Relaxed structures from a DFT study of C on Si's site next to a vacancy of O in SiO2 (P3221)

They can include metastable forms, forms that only their symmetry keeps from distorting, and reference structures, such as a clean host or a free molecule. Many lattices were held, and may come from another functional. Learned potentials proposed many of the starting structures, and made any amorphous part.

A supercell with the defect (1 C, 95 O and 47 Si atoms, charge -1, net moment 1 μB), relaxed in HSE06:
143
Lattice="-12.2981 4.2602 0 -2.4596 -12.7805 0 7.3788 4.2602 10.8321" pbc="T T T"
Si -6.052 -1.992 0.012
Si -1.115 -2.008 0
Si -8.451 2.233 0.007
O -4.553 -10.46 0.325
C -12.881 -6.847 0.557
O -4.596 -1.699 0.619
O -2.281 -6.094 0.675
O -9.48 -1.668 0.657
O -6.997 2.445 0.656
O -11.966 2.508 0.674
O -10.024 -6.777 0.784
O -7.423 -6.232 0.947
O -4.814 -6.698 1.047
O -2.141 -2.52 1.126
O -12.016 -2.241 1.09
O -1.745 -11.285 1.21
Si -3.196 -10.42 1.239
O -7.05 -2.513 1.175
O -9.481 1.78 1.153
O -4.539 1.769 1.216
Si -11.371 -6.617 1.643
Si -1.156 -6.334 1.795
Si -8.515 -2.26 1.804
Si -3.543 -2.084 1.784
Si -10.922 2.036 1.818
Si -5.999 1.998 1.843
Si -6.158 -6.527 1.896
O -1.403 1.065 2.326
O -3.323 -9.294 2.424
O -9.127 -3.634 2.375
O -6.548 0.641 2.519
O -11.398 0.655 2.484
O -11.182 -5.268 2.577
O -4.145 -3.359 2.553
O -6.408 -7.897 2.711
O -11.374 -7.839 2.711
O -1.407 -7.616 2.708
O -3.287 -0.827 2.737
O -1.179 -5.085 2.811
O -5.981 -5.274 2.897
O -8.411 -1.169 2.985
O 1.509 -1.15 3.005
O -5.946 3.165 2.953
Si -10.186 -4.293 3.411
Si -2.323 0.325 3.382
Si -2.546 -8.426 3.499
Si -5.051 -4.164 3.599
Si -0.145 -4.141 3.589
Si -7.506 -0.012 3.64
Si -7.481 -8.547 3.726
Si -9.881 4.203 3.757
O -11.013 -3.12 4.151
O -0.993 -2.953 4.248
O -3.397 1.255 4.198
O -8.403 -7.366 4.291
O -3.581 -7.428 4.262
O -8.465 1.094 4.3
O -6.038 -3.154 4.366
O 1.411 0.994 4.429
O -1.781 -9.273 4.638
O -9.325 -5.006 4.58
O -4.043 -4.857 4.644
O -1.482 -0.415 4.587
O 0.68 -4.915 4.738
O -6.6 -0.632 4.813
O -8.935 3.552 4.901
O -4.31 3.547 4.99
Si 1.232 -6.298 5.348
Si -1.122 -1.78 5.346
Si -8.634 -6.214 5.381
Si -3.66 -6.245 5.359
Si 1.255 2.24 5.419
Si -6.136 -2.01 5.492
Si -8.532 2.126 5.541
Si -3.672 2.155 5.496
O -9.623 -1.791 6.026
O -2.223 -6.066 6.058
O -7.26 -5.757 6.116
O 0.276 -1.614 6.132
O 2.693 2.584 6.072
O -4.711 -1.722 6.156
O -2.266 2.522 6.195
O -7.141 2.15 6.339
O -2.209 -2.252 6.449
O 0.237 -6.816 6.512
O -4.767 -6.541 6.492
O -7.161 5.999 6.522
O 2.642 -2.597 6.584
O -7.175 -2.494 6.617
O -4.655 1.472 6.603
O 0.258 1.829 6.61
Si -1.199 -6.569 7.191
Si -6.168 -6.23 7.226
Si -8.634 -2.211 7.24
Si -3.603 -2.142 7.235
Si 3.697 1.991 7.188
Si 1.231 -2.254 7.259
Si -1.186 2.024 7.269
Si -6.023 1.763 7.449
O -1.699 -7.959 7.835
O 0.664 -3.645 7.832
O 3.145 0.601 7.791
O 3.138 -7.848 7.892
O -4.025 -3.533 7.932
O -1.63 0.614 7.89
O -4.18 5.145 7.852
O 3.768 -5.315 8.341
O -5.807 3.097 8.346
O -1.13 -5.456 8.355
O -5.993 -5.109 8.401
O -3.526 -1.064 8.425
O -6.44 0.517 8.408
O 3.836 3.037 8.396
O 1.368 -1.189 8.468
O -1.112 3.104 8.459
Si 2.26 -8.563 9.039
Si -0.198 -4.319 9.012
Si 2.289 0.01 9.024
Si -0.138 4.238 9.041
Si -4.982 4.323 8.974
Si -4.925 -4.115 9.141
Si -2.554 0.034 9.068
Si 4.618 -4.355 9.35
O 3.692 -3.026 9.589
O 1.2 -7.531 9.674
O -1.108 -3.173 9.672
O -3.463 1.177 9.739
O 1.366 1.159 9.672
O -5.973 5.35 9.715
O -1.051 5.391 9.672
O -5.552 -2.901 10.045
O 0.743 -4.975 10.14
O 5.729 3.609 10.146
O -3.929 3.75 10.056
O -3.996 -4.917 10.167
O -1.581 -0.623 10.173
O 3.263 -0.532 10.189
O 0.794 3.646 10.209
Si 1.302 -6.354 10.781
O 4.924 -5.038 10.761
Si -1.327 -2.075 10.826
Si 3.662 -1.975 10.8
Si -3.541 2.384 10.806
